Relaxed structures from a DFT study of interstitial H in amorphous In-Ga oxide (In:Ga = 2:1)

They can include metastable forms and reference structures, such as a clean host or a free molecule. Learned potentials proposed many of the starting structures, and made any amorphous part.

A periodic cell (Ga24HIn48O108, charge +1), relaxed in r2SCAN:
181
Lattice="13.2038 0 0 0 13.2038 0 0 0 13.2038" pbc="T T T"
O 12.015 0.401 0.034
In 4.05 5.537 0.022
In 2.384 1.464 0.127
O 0.112 5.621 0.126
In 7.188 9.088 0.105
In 7.607 5.436 0.276
In 5.457 2.465 0.376
O 8.847 0.65 0.504
Ga 4.676 10.887 0.547
O 10.161 5.642 0.632
O 2.89 10.382 0.696
O 5.733 4.44 0.762
In 10.231 7.683 0.843
In 12.458 10.164 0.872
Ga 12.249 2.001 0.952
O 8.359 3.602 1.05
In 10.433 12.601 1.093
O 12.156 8.172 1.205
Ga 2.846 8.619 1.24
Ga 1.884 11.86 1.211
O 3.521 2.688 1.377
O 6.174 0.904 1.577
In 0.05 6.535 1.936
O 6.679 6.503 1.992
O 2.627 0.14 2.061
O 3.753 5.362 2.104
In 10.072 4.209 2.189
O 7.3 9.318 2.249
O 11.058 10.904 2.278
O 0.612 11.082 2.259
O 5.075 11.19 2.33
O 1.456 8.095 2.413
O 11.745 0.547 2.489
O 11.886 3.032 2.523
O 4.121 8.39 2.574
In 8.02 1.067 2.653
Ga 2.767 3.75 2.713
Ga 5.594 5.175 2.702
O 8.847 12.387 2.654
O 9.613 8.195 2.826
In 9.081 10.361 2.924
In 4.763 13.138 2.878
O 11.738 5.585 3.014
Ga 7.918 7.398 3.019
O 1.446 5.248 3.182
O 1.395 2.57 3.309
O 9.417 2.385 3.447
O 8.865 5.681 3.459
In 3.02 6.845 3.532
O 6.653 3.963 3.621
In 12.413 12.102 3.627
In 5.547 9.557 3.654
Ga 2.044 0.933 3.76
Ga 11.075 1.657 3.865
In 13.099 4.025 4.05
In 0.871 9.31 4.095
O 6.355 0.629 4.19
O 3.876 3.287 4.187
O 4.739 5.922 4.379
O 3.571 0.259 4.581
In 10.656 6.51 4.564
O 7.03 8.031 4.562
In 5.756 2.519 4.839
O 0.826 13.184 4.763
Ga 8.036 4.575 4.859
O 12.349 7.942 4.887
O 9.69 10.387 4.936
O 12.6 10.502 4.875
O 11.222 0.038 5.025
O 2.457 10.327 5.008
O 6.674 10.941 4.957
O 1.988 7.697 5.153
O 12.043 2.551 5.262
Ga 11.234 9.343 5.543
O 12.245 5.276 5.639
Ga 5.696 6.949 5.626
O 4.772 8.582 5.572
Ga 6.843 12.665 5.617
O 9.604 5.01 5.788
O 8.45 0.332 5.912
O 7.546 3.008 5.893
In 3.586 4.458 5.867
In 7.943 9.475 5.895
O 9.804 7.934 6.004
O 1.557 4.639 6.134
O 7.106 5.773 6.108
In 2.445 12.162 6.104
In 0.489 6.655 6.158
Ga 3.143 9.072 6.311
In 9.992 12.159 6.341
In 12.712 0.741 6.432
O 4.884 2.917 6.783
In 11.089 3.92 6.8
O 4.673 5.854 6.99
Ga 8.371 1.838 7.131
O 11.201 10.239 7.184
O 5.951 13.131 7.207
O 8.455 11.058 7.302
O 3.036 0.56 7.412
In 8.8 6.578 7.377
O 3.274 10.63 7.413
O 0.731 12.376 7.461
O 10.142 2.266 7.562
Ga 4.681 1.22 7.659
O 0.609 1.999 7.691
Ga 1.176 3.727 7.741
O 2.616 7.927 7.737
O 7.65 8.453 7.726
In 6.217 4.479 7.771
O 11.303 12.963 7.874
O 13.125 7.312 8.015
O 10.188 5.16 8.321
O 12.741 4.437 8.358
O 7.516 3.063 8.538
In 9.659 9.628 8.495
In 12.528 11.259 8.574
O 8.325 0.571 8.67
O 2.633 4.32 8.662
In 3.694 6.316 8.779
In 7.21 11.953 8.81
O 7.487 5.802 8.889
In 1.549 0.501 8.968
Ga 1.276 8.127 9.032
O 5.712 10.453 9.048
Ga 3.889 10.706 9.102
In 11.671 6.342 9.223
O 9.997 7.715 9.198
In 10.373 1.094 9.337
H 12.727 4.141 9.316
Ga 6.731 8.877 9.336
O 4.914 1.71 9.465
O 5.224 7.667 9.602
O 0.606 9.753 9.553
O 5.073 4.844 9.69
In 8.867 4.45 9.84
O 8.222 10.333 9.902
O 11.102 10.368 9.917
O 3.098 12.321 9.893
In 7.134 1.722 10.08
O 2.365 7.104 10.244
In 3.583 3.331 10.329
O 1.83 1.998 10.441
O 0.135 12.361 10.355
O 12.125 1.523 10.535
Ga 6.361 6.163 10.525
O 9.221 2.532 10.603
O 3.248 9.861 10.618
O 6.563 12.895 10.644
O 12.866 7.156 10.74
O 7.51 7.849 10.733
O 12.994 4.334 10.918
O 10.158 12.902 10.918
In 4.515 0.119 11.011
O 10.242 5.789 10.977
Ga 9.294 7.455 11.008
In 12.281 9.103 11.106
Ga 0.239 2.569 11.241
In 1.643 11.111 11.216
O 7.527 4.939 11.446
In 4.098 8.185 11.441
In 9.602 10.899 11.42
Ga 11.944 13.046 11.496
In 1.224 5.941 11.61
O 2.825 4.586 11.871
O 10.338 8.668 12.001
O 4.052 1.877 12.058
O 5.384 6.634 12.098
O 6.946 1.842 12.185
In 11.549 4.934 12.427
O 0.502 9.84 12.434
In 9.046 2.448 12.671
O 11.224 11.251 12.728
O 1.884 12.659 12.756
In 7.127 12.897 12.832
O 5.25 9.416 12.855
O 8.079 10.989 12.927
O 5.029 12.446 12.895
O 0.583 2.435 13.11
O 2.84 7.394 13.075
O 11.003 3.055 13.184
O 8.342 7.43 13.168

A periodic cell (Ga24HIn48O108, charge +1), relaxed in HSE06:
181
Lattice="13.2038 0 0 0 13.2038 0 0 0 13.2038" pbc="T T T"
O 11.967 0.412 0.017
In 4.038 5.552 0.033
O 8.332 7.448 0.002
In 2.367 1.467 0.134
O 0.132 5.648 0.094
In 7.206 9.117 0.147
In 7.537 5.479 0.247
In 5.427 2.465 0.381
O 8.821 0.664 0.493
O 10.266 5.677 0.642
Ga 4.688 10.9 0.561
O 2.905 10.393 0.725
O 5.711 4.436 0.765
In 10.238 7.697 0.828
Ga 12.212 2.013 0.912
In 12.447 10.177 0.865
O 8.379 3.699 1.002
In 10.412 12.608 1.088
O 12.157 8.193 1.21
Ga 1.886 11.871 1.205
Ga 2.853 8.634 1.273
O 3.479 2.72 1.353
O 6.132 0.959 1.634
In 0.041 6.538 1.908
O 6.681 6.503 2.014
O 2.623 0.151 2.06
O 3.758 5.373 2.114
In 10.065 4.242 2.167
O 0.586 11.121 2.217
O 7.296 9.347 2.27
O 11.04 10.918 2.261
O 5.07 11.201 2.349
O 1.45 8.087 2.43
O 11.726 0.537 2.483
O 11.856 3.035 2.485
O 4.106 8.405 2.62
O 8.816 12.363 2.617
In 7.994 1.025 2.658
Ga 2.761 3.748 2.725
Ga 5.587 5.181 2.712
O 9.601 8.21 2.794
In 9.096 10.355 2.935
In 4.752 13.136 2.906
O 11.765 5.59 3.029
Ga 7.93 7.394 3.028
O 1.442 5.225 3.165
O 1.4 2.563 3.346
O 9.396 2.353 3.388
O 8.893 5.686 3.472
In 3.009 6.835 3.534
O 6.655 3.993 3.641
In 12.403 12.093 3.611
In 5.56 9.56 3.66
Ga 2.021 0.909 3.764
Ga 11.047 1.64 3.844
In 13.076 4.004 4.01
In 0.854 9.252 4.144
O 6.335 0.625 4.223
O 3.903 3.288 4.178
O 4.723 5.927 4.393
O 3.534 0.211 4.581
In 10.683 6.484 4.587
O 7.035 8.034 4.567
In 5.786 2.534 4.84
O 12.558 10.458 4.805
O 0.803 13.164 4.764
Ga 8.041 4.59 4.87
O 12.35 7.913 4.94
O 9.666 10.374 4.947
O 11.214 0.018 5.018
O 6.655 10.939 4.991
O 2.397 10.298 5.071
O 12.011 2.535 5.232
O 1.984 7.655 5.161
O 12.27 5.227 5.634
Ga 5.694 6.948 5.628
O 4.781 8.583 5.585
Ga 11.216 9.327 5.55
Ga 6.832 12.664 5.644
O 9.614 5.013 5.797
O 8.444 0.321 5.933
O 7.572 3.004 5.88
In 3.611 4.459 5.851
In 7.928 9.482 5.905
O 9.809 7.916 5.996
O 7.107 5.778 6.115
In 2.441 12.149 6.122
O 1.605 4.646 6.168
In 0.501 6.608 6.161
Ga 3.163 9.077 6.338
In 9.991 12.156 6.342
In 12.707 0.736 6.415
O 4.898 2.914 6.775
In 11.087 3.908 6.797
O 4.677 5.841 7.001
Ga 8.371 1.84 7.137
O 11.206 10.241 7.18
O 5.957 13.135 7.233
O 8.465 11.058 7.312
O 3.052 0.545 7.42
In 8.806 6.579 7.375
O 3.313 10.641 7.426
O 0.731 12.376 7.469
O 10.136 2.275 7.578
Ga 4.687 1.225 7.671
O 0.631 1.988 7.654
Ga 1.191 3.719 7.748
O 7.664 8.457 7.727
In 6.213 4.486 7.787
O 2.645 7.936 7.754
O 11.304 12.965 7.86
O 13.162 7.266 8.014
O 12.742 4.41 8.349
O 10.196 5.161 8.318
O 7.498 3.058 8.532
In 9.672 9.633 8.491
In 12.528 11.265 8.578
O 8.321 0.577 8.682
O 2.615 4.33 8.707
In 3.703 6.317 8.789
In 7.226 11.953 8.822
O 7.501 5.793 8.878
In 1.562 0.502 8.951
Ga 1.288 8.121 9.028
O 5.733 10.454 9.072
Ga 3.91 10.711 9.12
In 11.678 6.339 9.203
O 10.019 7.719 9.171
In 10.364 1.089 9.334
H 12.724 4.13 9.303
Ga 6.749 8.875 9.34
O 4.907 1.724 9.476
O 0.608 9.743 9.538
O 5.235 7.669 9.625
O 5.075 4.852 9.688
In 8.871 4.452 9.836
O 8.245 10.332 9.898
O 11.119 10.352 9.912
O 3.115 12.324 9.909
In 7.129 1.732 10.08
O 2.372 7.105 10.248
In 3.575 3.335 10.335
O 1.82 1.998 10.413
O 0.136 12.356 10.356
O 12.115 1.512 10.517
Ga 6.364 6.17 10.521
O 9.193 2.536 10.608
O 3.258 9.867 10.633
O 6.557 12.912 10.634
O 12.865 7.147 10.718
O 7.538 7.832 10.715
O 12.998 4.323 10.908
O 10.165 12.877 10.885
In 4.517 0.131 11.024
O 10.248 5.785 10.962
Ga 9.32 7.453 10.971
In 12.298 9.09 11.092
Ga 0.23 2.555 11.219
In 1.645 11.116 11.209
O 7.531 4.955 11.433
In 9.62 10.885 11.412
In 4.117 8.198 11.465
Ga 11.934 13.043 11.485
In 1.223 5.914 11.568
O 2.842 4.605 11.867
O 10.35 8.652 11.983
O 4.031 1.87 12.066
O 5.391 6.626 12.108
O 6.92 1.846 12.188
In 11.565 4.942 12.409
O 0.48 9.87 12.417
In 9.017 2.476 12.676
O 11.202 11.257 12.738
O 1.906 12.662 12.751
In 7.145 12.896 12.787
O 5.275 9.431 12.875
O 8.083 10.993 12.895
O 5.068 12.446 12.896
O 0.565 2.409 13.084
O 10.988 3.067 13.133
O 2.885 7.426 13.101

A periodic cell (Ga24HIn48O108, net moment 1 μB), relaxed in r2SCAN:
181
Lattice="13.2038 0 0 0 13.2038 0 0 0 13.2038" pbc="T T T"
In 4.025 5.537 0.049
O 2.836 7.405 0.003
O 12.083 0.425 0.091
In 2.348 1.555 0.083
O 0.042 5.742 0.057
O 8.515 7.457 0.081
In 7.292 9.061 0.098
In 5.449 2.487 0.343
In 7.663 5.417 0.327
O 8.828 0.598 0.436
O 9.918 5.441 0.61
Ga 4.682 10.856 0.576
O 2.886 10.376 0.739
O 5.75 4.458 0.771
In 12.406 10.171 0.785
Ga 12.261 2.043 1.013
O 12.203 8.181 1.093
Ga 1.884 11.905 1.103
In 10.444 12.664 1.099
O 8.282 3.376 1.183
In 10.335 7.427 1.188
O 3.535 2.713 1.371
Ga 2.806 8.636 1.371
O 6.153 0.915 1.538
In 0.115 6.534 1.943
O 2.667 0.135 2.002
O 6.74 6.528 1.971
O 3.762 5.358 2.134
O 0.508 11.255 2.055
O 10.986 10.933 2.213
In 10.01 4.165 2.293
O 7.323 9.348 2.271
O 5.088 11.196 2.351
O 11.75 0.655 2.538
In 8.004 1.235 2.537
O 11.946 3.248 2.481
O 1.431 8.095 2.561
Ga 5.623 5.231 2.712
O 11.445 6.052 2.702
O 4.076 8.419 2.695
O 8.875 12.546 2.719
Ga 2.815 3.745 2.753
In 9.031 10.481 2.941
In 4.783 13.155 2.852
O 9.599 8.244 3.003
O 1.406 5.175 3.115
Ga 7.89 7.469 3.056
O 1.442 2.474 3.208
O 9.439 2.406 3.538
O 8.828 5.666 3.516
O 6.663 3.99 3.626
In 3.03 6.779 3.638
In 12.422 12.057 3.562
Ga 2.028 0.834 3.683
In 5.56 9.569 3.667
Ga 10.983 1.534 3.993
In 0.039 3.806 4.103
O 6.319 0.702 4.181
O 3.827 3.379 4.321
O 4.867 6.034 4.288
In 0.846 9.038 4.437
O 3.546 0.216 4.549
In 10.603 6.558 4.57
O 6.998 8.054 4.596
O 12.475 10.323 4.64
O 0.798 13.146 4.735
In 5.737 2.594 4.851
Ga 7.995 4.638 4.938
O 9.606 10.445 4.954
O 6.653 10.974 4.966
O 11.209 13.116 5.026
O 12.021 2.437 5.29
O 12.157 5.186 5.271
O 1.915 7.397 5.274
O 12.305 7.874 5.311
O 2.29 10.28 5.251
O 4.798 8.625 5.639
Ga 11.111 9.37 5.554
Ga 6.794 12.718 5.595
Ga 5.65 6.945 5.655
O 8.413 0.353 5.925
O 7.555 3.049 5.904
O 9.565 5.132 5.898
In 7.891 9.473 5.941
O 1.354 4.199 6.001
O 9.709 7.998 6.025
In 2.443 12.293 6.122
In 3.39 4.168 6.238
O 7.057 5.805 6.204
In 0.453 6.256 6.323
In 9.914 12.159 6.38
In 12.661 0.686 6.461
Ga 3.391 9.419 6.48
O 4.963 2.871 6.839
In 11.063 3.93 6.753
O 4.534 5.831 6.953
H 12.186 7.533 7.146
Ga 8.328 1.854 7.152
O 11.176 10.271 7.172
O 5.94 13.172 7.211
O 8.421 11.031 7.343
O 3.741 11.102 7.273
O 2.893 0.824 7.363
O 10.114 2.257 7.526
In 8.843 6.581 7.491
O 0.721 12.376 7.454
Ga 4.628 1.186 7.69
Ga 0.959 3.626 7.821
In 6.173 4.521 7.811
O 7.689 8.441 7.81
O 0.274 1.951 7.916
O 12.716 4.769 7.921
O 11.252 12.957 7.88
O 1.53 6.686 8.044
O 3.103 8.792 8.228
O 2.654 4.015 8.409
O 10.125 5.021 8.421
In 9.664 9.563 8.51
O 7.453 3.064 8.564
In 12.496 11.291 8.572
O 8.292 0.56 8.678
In 3.657 6.461 8.744
In 7.159 11.92 8.816
In 1.495 0.527 9.011
O 7.449 5.807 8.964
Ga 3.861 10.498 9.038
Ga 1.453 8.162 9.14
O 5.719 10.382 9.103
O 10.088 7.624 9.205
In 10.354 1.113 9.336
In 11.727 5.907 9.431
Ga 6.783 8.866 9.431
O 4.864 1.665 9.489
O 0.613 9.757 9.456
O 4.965 4.883 9.668
O 5.293 7.64 9.68
O 3.001 12.334 9.821
In 8.781 4.415 9.899
O 8.236 10.312 9.926
O 11.103 10.377 9.873
In 7.068 1.676 10.067
In 3.55 3.32 10.285
O 13.069 7.226 10.344
O 0.086 12.397 10.344
O 2.544 7.206 10.43
O 1.76 2.076 10.461
O 12.046 1.562 10.607
O 9.175 2.507 10.614
Ga 6.33 6.177 10.582
O 6.493 12.859 10.637
O 7.574 7.843 10.85
O 3.357 10.003 10.788
O 12.907 4.455 10.888
O 10.136 12.911 10.903
In 4.418 0.037 11.024
In 12.285 9.057 10.999
O 10.266 5.76 11.074
Ga 9.381 7.465 11.06
Ga 0.154 2.661 11.204
In 1.628 11.146 11.165
In 9.63 10.887 11.418
O 7.482 4.914 11.509
In 4.129 8.236 11.549
Ga 11.908 13.062 11.543
In 1.234 5.986 11.587
O 2.798 4.592 11.857
O 10.418 8.715 11.944
O 4.034 1.87 12.036
O 6.916 1.823 12.164
O 5.381 6.637 12.162
O 0.475 9.844 12.333
In 11.509 4.855 12.545
In 9.002 2.421 12.67
O 11.244 11.354 12.684
O 1.959 12.722 12.664
In 7.099 12.861 12.791
O 8.105 10.987 12.935
O 5.017 12.408 12.9
O 5.326 9.383 12.951
O 0.544 2.541 13.088
O 10.965 2.974 13.189

A periodic cell (Ga24HIn48O108, net moment 1 μB), relaxed in HSE06:
181
Lattice="13.2038 0 0 0 13.2038 0 0 0 13.2038" pbc="T T T"
In 4.036 5.557 0.035
O 2.858 7.426 0.027
O 11.989 0.436 0.056
In 2.356 1.553 0.125
O 10.928 2.978 0.068
O 0.098 5.668 0.061
O 8.514 7.473 0.231
In 7.689 5.433 0.312
In 5.477 2.491 0.367
O 8.789 0.554 0.468
Ga 4.696 10.876 0.582
O 5.73 4.473 0.736
O 10.005 5.447 0.7
In 12.406 10.144 0.73
O 2.895 10.393 0.733
O 12.204 8.142 0.838
Ga 12.246 1.999 1.03
O 8.216 3.439 1.015
Ga 1.857 11.89 1.117
In 10.43 12.622 1.089
In 10.373 7.405 1.274
O 3.549 2.65 1.44
Ga 2.823 8.666 1.38
O 6.113 0.915 1.581
In 0.185 6.6 1.862
O 2.595 0.123 2.027
O 6.768 6.451 2.009
O 0.48 11.204 2.039
O 3.758 5.326 2.116
In 9.891 3.955 2.2
O 7.258 9.412 2.223
O 10.98 10.875 2.172
O 5.023 11.236 2.369
O 11.81 0.574 2.515
In 7.926 0.998 2.631
O 11.864 3.176 2.567
O 1.437 8.14 2.551
Ga 5.61 5.187 2.706
O 4.07 8.434 2.717
O 8.872 12.401 2.695
Ga 2.79 3.716 2.775
O 11.607 6.329 2.794
Ga 7.728 7.669 2.916
In 9.068 10.386 2.948
In 4.694 13.193 2.857
O 9.499 8.185 3.016
O 1.395 5.144 3.062
O 1.396 2.47 3.265
O 9.407 2.2 3.415
O 8.957 5.348 3.498
O 6.625 3.954 3.627
In 3.037 6.736 3.577
In 12.383 11.925 3.568
Ga 1.932 0.805 3.695
In 5.498 9.631 3.679
Ga 11.042 1.528 3.914
In 0.011 3.866 4.107
O 6.252 0.678 4.21
O 3.809 3.41 4.348
O 4.872 6.059 4.253
O 12.347 9.976 4.418
In 10.487 6.397 4.508
In 0.926 9.002 4.502
O 3.467 0.222 4.559
O 6.991 8.108 4.582
O 0.742 13.049 4.732
In 5.702 2.59 4.851
Ga 7.988 4.573 4.933
O 9.527 10.373 4.99
O 6.531 11.01 5.02
O 11.212 13.061 4.987
O 1.878 7.285 5.176
O 11.99 2.448 5.283
O 12.165 5.296 5.31
O 2.288 10.276 5.319
Ga 5.657 6.941 5.622
Ga 11.075 9.312 5.607
Ga 6.733 12.742 5.647
O 4.817 8.641 5.665
O 8.379 0.341 5.924
O 7.544 3.002 5.88
O 9.965 7.844 5.947
O 1.349 4.177 6.001
O 9.527 5.088 5.98
In 7.76 9.559 5.955
O 7.06 5.8 6.164
In 2.44 12.318 6.151
In 3.39 4.178 6.261
O 12.733 8.169 6.313
In 12.631 0.676 6.437
In 0.53 6.208 6.396
In 9.886 12.166 6.356
Ga 3.456 9.471 6.526
O 4.97 2.888 6.842
In 11.072 3.934 6.783
O 4.544 5.841 6.943
Ga 8.325 1.859 7.15
H 12.908 8.661 7.123
O 11.141 10.345 7.135
O 3.745 11.148 7.305
O 8.388 11.068 7.341
O 5.912 13.202 7.257
O 2.888 0.833 7.392
O 10.103 2.269 7.533
In 8.9 6.567 7.487
O 0.709 12.387 7.452
Ga 4.613 1.233 7.719
Ga 0.967 3.574 7.808
In 6.184 4.557 7.804
O 7.761 8.45 7.756
O 0.246 1.925 7.896
O 12.753 4.771 7.924
O 11.229 12.976 7.851
O 1.625 6.684 8.07
O 3.144 8.819 8.247
O 2.657 3.951 8.386
O 10.17 4.995 8.477
In 9.664 9.601 8.491
O 7.445 3.096 8.565
In 12.482 11.335 8.573
O 8.275 0.588 8.675
In 3.718 6.515 8.745
In 7.147 11.946 8.819
O 7.48 5.838 8.944
In 1.487 0.537 9.011
O 10.098 7.634 9.121
O 5.735 10.381 9.075
Ga 3.881 10.533 9.066
Ga 1.512 8.167 9.156
In 10.339 1.12 9.326
O 0.535 9.688 9.334
Ga 6.823 8.884 9.412
O 4.855 1.716 9.513
In 11.771 5.794 9.509
O 4.965 4.922 9.648
O 5.341 7.671 9.675
O 11.11 10.389 9.832
In 8.769 4.418 9.905
O 8.234 10.318 9.889
O 3.006 12.364 9.853
In 7.055 1.698 10.056
In 3.536 3.346 10.283
O 13.072 7.187 10.347
O 0.088 12.398 10.333
O 1.741 2.091 10.446
O 2.57 7.222 10.45
O 12.028 1.554 10.605
O 9.162 2.51 10.617
Ga 6.331 6.201 10.576
O 6.464 12.877 10.604
O 3.322 10.007 10.776
O 12.882 4.423 10.924
Ga 9.424 7.47 10.944
O 7.611 7.884 10.878
In 12.287 9.039 10.948
O 10.125 12.895 10.865
In 4.415 0.096 11.039
O 10.274 5.771 11.1
Ga 0.144 2.628 11.225
In 1.642 11.2 11.188
In 9.645 10.872 11.385
O 7.486 4.975 11.488
Ga 11.882 13.048 11.524
In 1.241 5.983 11.581
In 4.122 8.266 11.567
O 2.811 4.617 11.844
O 10.381 8.753 11.827
O 4.019 1.897 12.07
O 5.372 6.674 12.145
O 6.9 1.786 12.151
O 0.461 9.875 12.254
In 11.512 4.854 12.596
In 9 2.343 12.657
O 11.236 11.348 12.667
O 1.931 12.733 12.694
In 7.097 12.84 12.732
O 8.094 10.979 12.846
O 5.338 9.412 12.939
O 5.028 12.412 12.883
O 0.529 2.487 13.111
In 7.318 9.058 13.158

A periodic cell (Ga24HIn48O108, charge -1), relaxed in r2SCAN:
181
Lattice="13.2038 0 0 0 13.2038 0 0 0 13.2038" pbc="T T T"
In 4.022 5.548 0.05
O 2.866 7.412 0.018
O 12.051 0.423 0.068
In 2.387 1.525 0.112
O 10.981 3.023 0.097
O 0.031 5.765 0.059
O 8.473 7.459 0.066
In 7.273 9.072 0.095
In 7.641 5.431 0.305
In 5.479 2.488 0.359
O 8.843 0.625 0.459
O 9.938 5.473 0.502
Ga 4.68 10.863 0.586
O 5.731 4.464 0.759
In 12.415 10.177 0.807
O 2.891 10.365 0.758
Ga 12.282 2.014 1.044
O 8.279 3.459 1.126
In 10.335 7.44 1.096
Ga 1.881 11.883 1.13
In 10.441 12.648 1.1
O 12.201 8.2 1.167
O 3.581 2.659 1.434
Ga 2.828 8.623 1.391
O 6.186 0.901 1.54
O 6.687 6.549 1.946
O 2.652 0.128 2.017
In 0.095 6.532 1.956
O 3.739 5.356 2.14
O 0.526 11.22 2.109
In 10.047 4.185 2.204
O 11.016 10.935 2.247
O 7.301 9.354 2.262
O 5.08 11.203 2.361
O 11.774 0.634 2.508
In 8.016 1.174 2.596
O 11.936 3.161 2.615
O 11.418 5.963 2.645
O 1.44 8.083 2.56
Ga 5.597 5.25 2.709
O 4.072 8.408 2.731
O 8.855 12.482 2.686
Ga 2.832 3.75 2.768
In 4.782 13.167 2.847
O 9.585 8.236 2.927
In 9.05 10.431 2.923
Ga 7.876 7.453 3.026
O 1.407 5.213 3.149
O 1.445 2.511 3.225
O 9.443 2.411 3.477
O 8.791 5.689 3.451
O 6.632 3.988 3.609
In 12.422 12.087 3.592
Ga 2.043 0.872 3.697
In 2.985 6.794 3.704
In 5.553 9.568 3.68
Ga 11.074 1.663 3.919
O 6.327 0.699 4.185
In 0.082 3.869 4.193
O 4.84 6.04 4.29
O 3.811 3.387 4.356
In 0.812 9.108 4.365
O 3.566 0.249 4.548
In 10.602 6.563 4.506
O 7 8.055 4.581
O 0.815 13.189 4.745
O 12.549 10.477 4.821
In 5.718 2.595 4.853
Ga 7.997 4.619 4.879
O 9.643 10.433 4.936
O 12.26 7.932 4.977
O 6.661 10.97 4.964
O 11.205 13.2 5.003
O 2.331 10.302 5.162
O 12.046 2.482 5.328
O 12.165 5.26 5.317
O 1.885 7.508 5.347
Ga 11.158 9.359 5.533
Ga 5.649 6.941 5.65
O 4.788 8.611 5.646
Ga 6.798 12.708 5.602
O 9.57 5.09 5.791
O 8.412 0.35 5.922
O 7.548 3.038 5.883
In 7.916 9.474 5.919
O 1.335 4.254 6.04
O 9.708 7.984 6.009
In 2.438 12.273 6.102
O 7.059 5.791 6.171
In 3.361 4.155 6.283
In 9.939 12.164 6.336
In 0.323 6.438 6.413
Ga 3.319 9.359 6.44
In 12.661 0.692 6.462
In 11.051 3.948 6.749
O 4.964 2.858 6.848
O 4.544 5.812 6.955
Ga 8.333 1.857 7.143
O 11.176 10.24 7.175
O 5.939 13.149 7.217
O 3.698 11.048 7.256
O 8.432 11.048 7.32
O 2.916 0.783 7.357
In 8.787 6.591 7.42
O 10.107 2.269 7.54
O 0.724 12.354 7.452
H 12.25 7.264 7.647
Ga 4.636 1.176 7.696
Ga 0.93 3.633 7.839
In 6.168 4.514 7.806
O 7.652 8.454 7.778
O 0.318 1.915 7.912
O 11.25 12.941 7.873
O 12.645 4.648 8.009
O 1.575 6.604 8.093
O 3.073 8.757 8.216
O 10.057 5.098 8.329
O 2.65 3.934 8.421
In 9.655 9.588 8.494
O 7.463 3.07 8.56
In 12.504 11.261 8.56
O 8.293 0.568 8.68
In 3.664 6.467 8.744
In 7.161 11.926 8.809
O 7.422 5.82 8.943
In 1.514 0.508 9.001
Ga 3.85 10.454 9.01
O 5.713 10.388 9.1
In 11.681 6.146 9.202
O 9.999 7.676 9.221
Ga 1.431 8.104 9.173
In 10.366 1.117 9.331
Ga 6.773 8.867 9.412
O 4.879 1.656 9.496
O 0.614 9.728 9.468
O 4.955 4.875 9.669
O 5.283 7.646 9.673
O 3.007 12.327 9.829
In 8.811 4.446 9.866
O 8.234 10.33 9.913
O 11.105 10.361 9.89
In 7.087 1.688 10.072
In 3.551 3.302 10.297
O 0.082 12.374 10.343
O 13.078 7.219 10.385
O 1.795 2.007 10.509
O 2.551 7.18 10.462
O 12.055 1.556 10.623
O 9.206 2.537 10.617
Ga 6.327 6.179 10.565
O 6.511 12.864 10.644
O 7.557 7.866 10.845
O 3.352 9.987 10.771
O 12.984 4.392 10.933
O 10.137 12.906 10.896
In 4.434 0.029 11.019
O 10.309 5.777 10.97
In 12.294 9.053 11.025
Ga 9.362 7.459 11.054
Ga 0.195 2.616 11.237
In 1.635 11.141 11.165
In 9.625 10.886 11.411
O 7.502 4.937 11.478
Ga 11.91 13.052 11.529
In 1.223 5.928 11.572
In 4.124 8.231 11.553
O 2.809 4.558 11.884
O 10.431 8.666 11.985
O 4.065 1.854 12.061
O 6.943 1.83 12.167
O 5.388 6.634 12.153
In 11.527 4.861 12.45
O 0.476 9.858 12.355
In 9.031 2.44 12.676
O 11.222 11.327 12.701
O 1.953 12.696 12.69
In 7.112 12.878 12.805
O 5.311 9.392 12.949
O 8.105 10.993 12.928
O 5.024 12.41 12.906
O 0.571 2.49 13.141
